Relaxed point defects in RbAgZrS3 (Cmcm)

Each is one defect in a periodic cell, named by the atoms that it adds and removes. Nearby atoms may have rearranged, and its site needn't be the most stable one. Unless it was free, the lattice is the bulk crystal's, which may come from another functional.

Ag in place of one Zr atom (Ag11Rb10S30Zr9, charge -3), loosely relaxed in r2SCAN:
60
Lattice="0 0 10.1496 -9.6492 -7.419 0 9.6492 -7.419 0" pbc="T T T"
Ag -0.003 -0.134 0.038
Zr 5.86 -7.34 0.136
Zr 1.945 -7.337 0.199
S -3.77 -9.186 0.341
S 0.037 -9.163 0.347
S 3.76 -9.112 0.309
S -2.259 -1.877 0.354
S 2.243 -1.908 0.373
Ag -7.852 -7.998 2.376
Ag 7.925 -8.024 2.374
Rb 0.01 -3.711 2.372
Rb -1.956 -11.248 2.507
Rb 1.969 -11.235 2.525
Ag -3.849 -8.113 2.526
Ag 3.856 -8.12 2.536
S 1.908 -6.481 2.536
Rb -3.883 -3.784 2.543
Rb 3.909 -3.799 2.531
Ag -0.003 -8.158 2.553
S -5.763 -6.489 2.595
S -1.902 -6.476 2.576
S 5.788 -6.518 2.553
S 0.015 -13.727 2.752
S -1.991 -1.736 4.595
S 2.013 -1.719 4.608
S 3.827 -9.197 4.722
S -3.828 -9.124 4.749
S -0.039 -9.172 4.76
Zr -5.827 -7.367 4.943
Zr -1.931 -7.332 4.897
Zr -0.005 -14.827 5.049
Zr 1.931 -7.498 5.249
Zr 5.825 -7.465 5.201
S 0.047 -5.663 5.387
S 3.828 -5.707 5.391
S -3.813 -5.632 5.422
S -1.986 -13.129 5.554
S 1.974 -13.123 5.574
S -0.004 -1.183 7.302
Rb -3.922 -11.019 7.587
Rb 3.905 -11.033 7.576
S -1.908 -8.358 7.611
S 1.916 -8.359 7.567
S -5.811 -8.276 7.589
S 5.803 -8.305 7.557
Ag -3.853 -6.715 7.608
Ag 0.009 -6.687 7.593
Ag 3.866 -6.725 7.617
Rb -1.979 -3.616 7.639
Rb 1.982 -3.608 7.643
Rb 0 -11.099 7.763
Ag 8.005 -6.853 7.843
Ag -8.068 -6.823 7.862
S -2.274 -12.881 9.74
S 2.309 -12.915 9.769
S -3.74 -5.714 9.832
S -0.028 -5.677 9.798
S 3.754 -5.642 9.799
Zr -1.941 -7.505 9.944
Zr -5.854 -7.456 9.987

Ag in place of one Zr atom (Ag11Rb10S30Zr9, charge -2, atomic moments summing to 0.8 μB), loosely relaxed in r2SCAN:
60
Lattice="0 0 10.1496 -9.6492 -7.419 0 9.6492 -7.419 0" pbc="T T T"
Ag 0 -0.941 0.098
Zr 1.922 -7.351 0.206
S -3.783 -9.164 0.331
S 0.031 -9.176 0.343
S 3.759 -9.112 0.301
S -2.312 -1.891 0.353
S 2.303 -1.897 0.359
Ag -7.738 -8.016 2.412
Ag 7.756 -8.016 2.406
Rb -1.945 -11.24 2.535
Rb 1.949 -11.238 2.541
Ag -0.016 -8.166 2.55
Ag -3.852 -8.109 2.528
Ag 3.878 -8.13 2.529
S 1.911 -6.509 2.549
Rb 0.009 -3.764 2.5
S 0.007 -13.792 2.551
S -5.752 -6.452 2.566
S -1.906 -6.483 2.586
S 5.761 -6.458 2.559
Rb -3.882 -3.785 2.568
Rb 3.895 -3.789 2.552
S -1.979 -1.69 4.611
S 1.993 -1.689 4.619
S 3.891 -9.143 4.743
Zr 0.006 -14.7 4.846
S -0.034 -9.161 4.766
S -3.863 -9.098 4.758
Zr -1.928 -7.334 4.906
Zr -5.846 -7.328 4.963
Zr 5.849 -7.347 5.001
Zr 1.934 -7.47 5.242
S 0.037 -5.658 5.415
S 3.802 -5.663 5.397
S -3.824 -5.627 5.421
S -1.932 -13.121 5.575
S 1.936 -13.114 5.582
S 0 -1.169 7.152
Rb -3.972 -10.966 7.537
Rb 3.972 -10.967 7.54
S 1.935 -8.354 7.564
S -1.919 -8.349 7.607
S -5.896 -8.174 7.594
S 5.902 -8.174 7.586
Ag -3.863 -6.708 7.613
Ag 0.023 -6.704 7.613
Ag 3.875 -6.715 7.608
Rb -1.975 -3.626 7.647
Rb 1.973 -3.617 7.648
Rb 0.009 -11.101 7.728
Ag -8.197 -6.997 8.132
Ag 8.192 -7.011 8.143
S -2.364 -12.826 9.689
S 2.375 -12.835 9.697
S -3.696 -5.69 9.833
S -0.03 -5.676 9.815
S 3.719 -5.636 9.803
Zr -1.925 -7.515 9.95
Zr -5.786 -7.336 10.06
Zr 5.788 -7.314 10.107

Zr in place of one S atom (Ag10Rb10S29Zr11, charge +2), loosely relaxed in r2SCAN:
60
Lattice="0 0 10.1496 -9.6492 -7.419 0 9.6492 -7.419 0" pbc="T T T"
Zr -2.007 -7.335 0.139
Zr 1.915 -7.24 0.086
S 3.87 -9.006 0.22
S -3.933 -9.123 0.345
S -0.04 -9.032 0.259
S 1.963 -1.846 0.411
S -2.056 -1.737 0.434
Rb 2.049 -10.834 2.014
Rb -2.039 -11.043 2.388
Ag 4.055 -7.976 2.42
Rb -0.128 -3.956 2.424
Ag -8.373 -8.211 2.549
Ag -0.076 -8.049 2.513
Ag -4.374 -7.938 2.466
S -2.105 -6.577 2.485
S 1.938 -6.516 2.457
Rb -4.023 -3.884 2.503
Rb 3.876 -3.864 2.5
Ag 8.269 -7.862 2.592
S 6.028 -6.508 2.576
S -6.416 -6.441 2.838
Zr 0.851 -13.318 4.146
S -3.9 -9.122 4.615
S 3.847 -9.143 4.603
S -2.202 -2.023 4.568
S 0.043 -9.223 4.658
S 2.09 -2.01 4.701
Zr 5.71 -7.506 4.878
Zr -5.756 -7.433 5.125
S -1.413 -13.339 5.199
Zr -1.924 -7.507 5.203
Zr 1.899 -7.435 5.18
S -0.019 -5.716 5.331
S 3.896 -5.711 5.322
Zr -0.072 -0.947 5.269
S -3.791 -5.742 5.377
S 2.45 -12.636 5.796
S 1.96 -8.257 7.536
S 5.963 -8.125 7.535
Ag -8.064 -6.761 7.477
Rb -3.838 -11.025 7.555
S -5.898 -8.344 7.58
S -1.994 -8.333 7.554
Ag -3.958 -6.715 7.604
Ag -0.048 -6.734 7.558
Ag 3.918 -6.671 7.572
Ag 8.016 -6.604 7.556
Rb 2.001 -3.762 7.648
Rb 0.073 -10.905 7.668
Rb 4.085 -10.801 7.702
Rb -2.052 -3.724 7.667
S -0.017 -1.242 7.731
S -0.081 -5.627 9.739
S 1.803 -13.257 9.818
S -1.767 -13.145 9.834
S -4.045 -5.703 9.827
S 3.926 -5.603 9.782
Zr -5.897 -7.535 9.907
Zr 5.845 -7.375 9.966
Zr -0.027 -0.264 10.069

Zr in place of one S atom (Ag10Rb10S29Zr11, charge +4), loosely relaxed in r2SCAN:
60
Lattice="0 0 10.1496 -9.6492 -7.419 0 9.6492 -7.419 0" pbc="T T T"
Zr -1.816 -7.39 0.111
S -3.858 -9.219 0.227
Zr 1.947 -7.343 0.151
S 0.012 -9.136 0.309
S 3.868 -9.114 0.305
S 1.651 -13.145 0.353
S -2.019 -1.764 0.372
S 1.984 -1.547 0.623
Rb 2.083 -10.68 2.504
Ag -3.772 -8.54 2.532
Ag 4.067 -8.044 2.497
Ag 7.74 -7.643 2.491
S -2.05 -6.686 2.53
S 1.961 -6.621 2.533
Rb 3.704 -3.804 2.527
Rb -3.814 -3.727 2.502
Ag 0.289 -1.472 2.486
Rb -1.627 -11.364 2.572
Ag -0.063 -8.13 2.551
Zr -7.761 -6.796 2.614
S -5.403 -6.592 2.616
S 5.768 -6.29 2.619
Rb -0.152 -4.332 2.607
S -7.678 -8.824 4.448
S 1.35 -12.958 4.712
S 3.878 -9.098 4.732
S -2.149 -1.765 4.677
S -3.742 -9.345 4.819
S 0.036 -9.188 4.765
Zr 5.632 -7.259 4.939
Zr -5.4 -7.633 5.08
Zr 9.257 -7.559 5.149
Zr -1.744 -7.475 5.251
Zr 1.945 -7.455 5.274
S -1.987 -13.077 5.43
S -3.821 -5.738 5.372
S 3.744 -5.591 5.42
S -0.002 -5.671 5.464
Ag -7.718 -6.646 6.877
Rb -3.89 -11.045 7.646
Rb 0.001 -10.99 7.64
Rb 3.907 -10.961 7.599
S -1.929 -8.315 7.622
S 1.947 -8.312 7.615
S 5.784 -8.218 7.616
S -5.917 -8.108 7.619
Ag -3.83 -6.649 7.629
Ag 3.826 -6.636 7.612
Rb -1.943 -3.56 7.609
S 0.063 -0.828 7.569
Ag 0.003 -6.718 7.662
Ag 7.752 -6.613 7.653
Rb 1.93 -3.564 7.738
S -0.024 -5.632 9.829
S 3.86 -5.632 9.829
S -1.894 -13.118 9.892
S -3.907 -5.674 9.859
Zr 9.449 -7.564 9.989
Zr 5.712 -7.417 9.955
Zr -5.589 -7.51 10.106

Zr in place of one S atom (Ag10Rb10S29Zr11, charge +6), loosely relaxed in r2SCAN:
60
Lattice="0 0 10.1496 -9.6492 -7.419 0 9.6492 -7.419 0" pbc="T T T"
Zr 5.645 -7.389 0.021
Zr -1.841 -7.319 0.063
Zr 1.896 -7.053 0.118
S -3.84 -9.211 0.222
S -1.914 -1.753 0.315
S 1.548 -13.245 0.398
S 0.077 -8.925 0.416
S 3.708 -8.947 0.407
S 1.854 -1.612 0.646
S 1.933 -5.877 2.366
Rb -1.434 -11.268 2.502
Rb 1.995 -10.781 2.541
Ag -3.777 -8.454 2.526
Ag 8.038 -8.18 2.503
Zr -7.826 -7.292 2.522
S 5.958 -6.844 2.536
S -2.079 -6.686 2.546
Rb -4.142 -3.621 2.503
Ag 1.994 -3.317 2.471
Ag 3.576 -7.75 2.609
Ag 0.232 -7.74 2.603
S -5.575 -6.661 2.551
Rb 4.794 -4.099 2.565
Rb -0.81 -3.997 2.571
S 1.833 -1.635 4.359
S 1.518 -13.235 4.728
S 3.724 -9.053 4.72
S 0.037 -9.026 4.709
S -2.002 -1.776 4.693
S -3.814 -9.246 4.827
Zr -5.537 -7.582 5.122
Zr -1.822 -7.364 5.172
Zr 5.599 -7.43 5.157
S -2.002 -13.107 5.325
Zr 9.305 -7.51 5.276
S -3.973 -5.685 5.324
Zr 1.886 -7.319 5.369
S -0.051 -5.564 5.4
S 3.857 -5.6 5.386
Ag -7.813 -6.66 7.192
Rb -3.888 -10.955 7.599
S 5.765 -8.294 7.612
S -5.939 -8.173 7.611
S -2 -8.183 7.617
Ag -3.964 -6.564 7.605
Ag -0.119 -6.564 7.628
Ag 3.959 -6.582 7.616
Ag 7.569 -6.529 7.597
Rb -2.039 -3.61 7.581
Rb 1.923 -3.596 7.58
S -0.03 -0.89 7.559
Rb 3.753 -10.868 7.683
Rb -0.068 -10.8 7.67
S 1.902 -8.078 7.684
S -0.155 -5.48 9.804
S 3.982 -5.519 9.799
S -1.918 -13.105 9.86
Zr 9.411 -7.503 9.85
S -4.016 -5.652 9.875
Zr -5.58 -7.546 10.067

Zr in place of one S atom (Ag10Rb10S29Zr11, charge +3, atomic moments summing to 0.7 μB), loosely relaxed in r2SCAN:
60
Lattice="0 0 10.1496 -9.6492 -7.419 0 9.6492 -7.419 0" pbc="T T T"
Zr -2.002 -7.342 0.146
Zr 1.898 -7.232 0.085
S -0.045 -9.034 0.25
S 3.872 -8.999 0.197
S -3.935 -9.13 0.347
S 1.94 -1.842 0.432
S -2.069 -1.726 0.434
Rb 2.052 -10.832 1.888
Rb -2.051 -11.065 2.361
Ag 4.033 -7.994 2.402
Rb -0.122 -3.954 2.422
Ag -8.413 -8.174 2.542
Ag -0.074 -8.073 2.51
Ag -4.34 -7.942 2.461
S -2.092 -6.585 2.494
S 1.93 -6.528 2.461
Rb -4 -3.879 2.479
Rb 3.837 -3.847 2.519
Ag 8.219 -7.861 2.582
S 5.999 -6.521 2.615
S -6.369 -6.423 2.843
Zr 0.999 -13.25 4.082
S 0.058 -9.268 4.642
S 3.812 -9.172 4.587
S -3.878 -9.134 4.613
S -2.188 -2.046 4.597
S 2.03 -1.871 4.723
Zr 5.596 -7.524 4.907
Zr -5.642 -7.423 5.143
S -1.244 -13.302 5.177
Zr -1.872 -7.524 5.198
Zr 1.86 -7.445 5.181
S -0.016 -5.708 5.33
S 3.868 -5.714 5.323
Zr -0.177 -0.888 5.265
S -3.754 -5.735 5.384
S 2.47 -12.719 5.868
S -1.974 -8.34 7.544
S 1.951 -8.258 7.533
S 5.946 -8.108 7.514
Ag -8.052 -6.844 7.537
Ag 7.975 -6.59 7.521
Rb -3.823 -11.028 7.599
S -5.861 -8.364 7.571
Ag -3.929 -6.721 7.615
Ag -0.044 -6.724 7.561
Ag 3.9 -6.66 7.581
Rb 1.989 -3.74 7.643
Rb 0.096 -10.925 7.676
Rb 4.092 -10.793 7.698
Rb -2.065 -3.734 7.733
S -0.071 -1.24 7.715
S -0.086 -5.625 9.741
S 1.802 -13.276 9.833
S -1.775 -13.148 9.819
S -4.054 -5.717 9.833
S 3.914 -5.594 9.788
Zr -5.89 -7.55 9.9
Zr 5.82 -7.356 9.976
Zr -0.046 -0.264 10.057

Zr in place of one S atom (Ag10Rb10S29Zr11, charge +5, atomic moments summing to 0.6 μB), loosely relaxed in r2SCAN:
60
Lattice="0 0 10.1496 -9.6492 -7.419 0 9.6492 -7.419 0" pbc="T T T"
Zr -1.741 -7.234 0.144
Zr 1.933 -7.253 0.169
Zr 5.626 -7.217 0.174
Ag 1.946 -3.893 0.209
S 0.074 -9.019 0.313
S 3.825 -9 0.33
S -3.663 -9.133 0.399
S -2.127 -1.76 0.368
S -7.699 -8.853 0.513
S -5.803 -6.165 1.961
S -0.025 -13.825 2.296
Ag 0.043 -7.96 2.539
S -2.001 -6.517 2.504
S 5.831 -6.462 2.528
S 1.926 -6.3 2.466
Rb -1.877 -11.085 2.564
Rb 1.91 -10.941 2.574
Ag 7.755 -8.078 2.588
Ag -4.149 -7.926 2.577
Ag 3.815 -7.95 2.557
Rb -3.882 -3.654 2.569
Zr -7.611 -7.584 2.703
Rb -0.212 -3.807 2.782
Rb 4.042 -3.792 2.792
S 1.845 -1.735 4.538
S -3.831 -9.125 4.674
S 0.039 -9.09 4.7
S 3.828 -9.092 4.71
S -1.985 -1.725 4.764
S 1.919 -13.261 5.062
Zr -5.594 -7.434 5.218
Zr -1.834 -7.411 5.217
Zr 1.922 -7.397 5.282
Zr 5.675 -7.417 5.259
Zr 9.427 -7.431 5.271
S -3.861 -5.635 5.303
S -1.936 -13.058 5.364
S -0.007 -5.636 5.398
S 3.859 -5.632 5.409
Rb 1.929 -3.553 7.118
Ag -7.707 -6.819 7.334
Rb 0.006 -10.889 7.486
Rb 3.889 -10.881 7.497
Ag -3.772 -6.575 7.527
Rb -3.817 -10.955 7.563
S -5.762 -8.242 7.632
S -1.894 -8.245 7.58
S 1.931 -8.173 7.63
S 5.761 -8.212 7.626
Ag -0.035 -6.586 7.642
Ag 7.681 -6.575 7.601
Rb -1.955 -3.54 7.552
Ag 3.878 -6.574 7.655
S -0.015 -0.806 7.674
S -3.755 -5.614 9.732
S -1.905 -13.043 9.822
S 0.014 -5.434 9.785
S 3.887 -5.43 9.8
Zr -5.33 -7.524 9.999
Zr 9.223 -7.568 10.133

Zr in place of one Rb atom (Ag10Rb9S30Zr11, charge +3), loosely relaxed in r2SCAN:
60
Lattice="0 0 10.1496 -9.6492 -7.419 0 9.6492 -7.419 0" pbc="T T T"
Zr 5.831 -7.333 0.141
Zr -5.828 -7.379 0.152
S 2.023 -1.745 0.242
S -3.794 -9.115 0.334
S -1.996 -1.739 0.268
S 0.011 -9.096 0.388
S 3.793 -9.086 0.367
Ag -3.424 -7.868 2.41
Ag -0.256 -7.775 2.408
Rb -4.083 -3.68 2.412
S 0.015 -14.127 2.513
Rb -1.844 -11.268 2.468
Rb 1.845 -11.281 2.497
Ag 7.692 -8.252 2.515
Ag 3.719 -7.98 2.533
S -5.775 -6.655 2.54
S 5.791 -6.535 2.495
Rb 4.067 -3.687 2.456
Ag -7.65 -8.314 2.567
S 1.871 -6.168 2.717
S -1.845 -5.869 2.851
Zr 0.211 -4.614 3.5
S 1.222 -2.461 4.291
S -3.729 -8.973 4.588
S -0.002 -8.93 4.621
S 3.745 -9.135 4.688
S -2.136 -1.889 4.705
Zr -0.137 -0.182 4.876
Zr -1.914 -7.343 5.059
Zr -5.626 -7.183 5.144
Zr 5.834 -7.48 5.232
Zr 2.087 -7.395 5.156
S 1.85 -13.311 5.306
S -1.931 -13.198 5.321
S 3.889 -5.651 5.402
S -3.887 -5.516 5.498
S 0.01 -5.478 5.7
S -5.725 -8.436 7.29
Rb 0.041 -11.099 7.507
S -1.923 -8.296 7.514
S 0.029 -0.956 7.547
Rb -3.795 -11.06 7.636
S 1.958 -8.322 7.589
S 5.758 -8.302 7.578
Ag -7.599 -6.813 7.584
Ag -3.967 -6.701 7.649
Ag 7.768 -6.75 7.563
Ag 3.872 -6.635 7.617
Rb 1.975 -3.571 7.64
Rb 3.856 -11.023 7.734
Ag 0.043 -6.767 7.717
Rb -1.963 -3.561 7.724
S -1.87 -13.122 9.767
S 1.936 -13.143 9.772
Zr -1.929 -7.48 9.842
S -3.801 -5.704 9.844
S 3.802 -5.653 9.833
Zr 1.95 -7.424 9.944
S -0.019 -5.685 9.89
Zr 0.002 -0.131 9.973

Zr in place of one Ag atom (Ag9Rb10S30Zr11, charge +3), relaxed in r2SCAN:
60
Lattice="0 0 10.1496 -9.6492 -7.419 0 9.6492 -7.419 0" pbc="T T T"
Zr -5.883 -7.472 0.005
Zr 5.881 -7.476 0.003
S -3.842 -9.178 0.297
S 3.844 -9.181 0.296
S -1.919 -1.772 0.317
S 1.923 -1.771 0.317
S 0.003 -9.106 0.554
S 0.001 -14.005 2.534
Rb -1.956 -11.339 2.535
Rb 1.957 -11.34 2.535
Ag -7.691 -8.16 2.536
Ag -3.853 -8.23 2.537
Ag 3.851 -8.231 2.534
Ag 7.692 -8.16 2.535
Zr 0.003 -7.738 2.54
S -5.753 -6.593 2.535
S 5.755 -6.594 2.535
S -2.013 -6.471 2.528
S 2.016 -6.469 2.539
Rb -3.904 -3.786 2.536
Rb 3.907 -3.785 2.531
Rb 0.002 -3.704 2.53
S 0 -9.112 4.522
S -3.843 -9.181 4.774
S 3.846 -9.179 4.774
S -1.919 -1.771 4.752
S 1.924 -1.771 4.753
Zr 0.004 -14.824 5.086
Zr -5.878 -7.472 5.064
Zr 5.886 -7.472 5.061
Zr 2.115 -7.386 5.243
Zr -2.106 -7.395 5.253
S -0.001 -5.781 5.335
S -1.936 -13.097 5.387
S 1.941 -13.097 5.387
S -3.864 -5.662 5.386
S 3.874 -5.657 5.387
Rb 0.002 -11.053 7.615
Rb -3.881 -11.031 7.609
Rb 3.885 -11.031 7.607
S -5.781 -8.285 7.61
S -1.95 -8.332 7.613
S 1.953 -8.331 7.609
S 5.784 -8.286 7.609
Ag -7.706 -6.682 7.609
Ag 0.001 -6.703 7.606
Ag 7.708 -6.683 7.609
Ag -3.87 -6.645 7.61
Ag 3.874 -6.645 7.609
Rb -1.898 -3.56 7.604
Rb 1.902 -3.559 7.606
S 0.002 -0.852 7.61
S -1.939 -13.099 9.832
S 1.94 -13.097 9.832
S -3.869 -5.657 9.832
S 3.87 -5.661 9.832
S 0.004 -5.779 9.876
Zr -2.112 -7.385 9.981
Zr 2.109 -7.39 9.971
Zr 0 -14.822 10.142
